In3GaAl2Te6 (Cm)

In3GaAl2Te6 was derived from Ga2AlTe3 (C2/m; itself a constructed crystal) by replacing 75% of the Ga by In in an ordered pattern.

HSE06+D3: hybrid DFT (VASP), gave the structure
r2SCAN+D3(BJ): meta-GGA DFT (VASP), relaxed for itself
SevenNet-l3i5+D3(BJ): machine-learned potential, relaxed for itself

Computing times, on virtual CPUs of a shared AMD EPYC server
Method | k-points | One run
HSE06+D3 (VASP) | 3×3×2 | 6.7 min on 16 CPUs
r2SCAN+D3(BJ) (VASP) | 6×6×3 | 3.6 min on 8 CPUs
HLE17 (VASP) | 6×6×3 | 16 min on 4 CPUs
SevenNet-l3i5+D3(BJ) | n/a | under 1 s on 1 CPU
One run is the wall time to compute the 12-atom cell from scratch, at fixed geometry with those k-points, plus any analysis of its bands, orbitals and charges, which differs between methods. Semilocal runs correct the energies, forces and stresses of HSE06+D3 (VASP) for a coarse k-mesh, and a single run's time leaves them out.

Spin-orbit coupling is left out of the properties listed below, though the crystal holds Te. HSE06+D3 (VASP): In tests on layered crystals, this functional mostly had a layer's own lattice within 1%, but put the layers 2 to 3% too far apart. The HSE06+D3 k-mesh is coarse, which can put its gap about 0.1 eV off.

Band gap (eV): HSE06+D3 gives 1.78, r2SCAN+D3(BJ) gives 1.40
Formation energy (eV/atom): r2SCAN+D3(BJ) gives −0.432, SevenNet-l3i5+D3(BJ) gives −0.274
Volume per atom (Å³): HSE06+D3 gives 33.81, r2SCAN+D3(BJ) gives 33.42, SevenNet-l3i5+D3(BJ) gives 32.21
Bulk modulus (GPa): SevenNet-l3i5+D3(BJ) gives 22

In HSE06+D3 the gap is indirect. Rev-vdW-DF2 in the program VASP disagrees on the band gap, giving 0.91 eV.

At 0 K, SevenNet-l3i5+D3(BJ) finds no imaginary vibration in a supercell of 48 atoms. Its HSE06+D3 energy of mixing from Ga2AlTe3 and In2AlTe3 in the C2/m structure is +9 meV/atom.

The crystal is monoclinic (Cm). Its primitive cell in POSCAR format:
In3GaAl2Te6
1.0
0 -4.1947 0
-9.136 2.0974 -0.3871
3.3893 0 -10.4421
Al Ga In Te
2 1 3 6
Direct
0.7476 0.4952 0.289
0.2525 0.5051 0.7109
0.9333 0.8665 0.905
0.0608 0.1216 0.0867
0.6461 0.2922 0.4225
0.3537 0.7075 0.5779
0.9586 0.9171 0.6768
0.0397 0.0793 0.3338
0.6599 0.3198 0.6881
0.341 0.6821 0.3139
0.6602 0.3204 0.0555
0.3466 0.6932 0.9399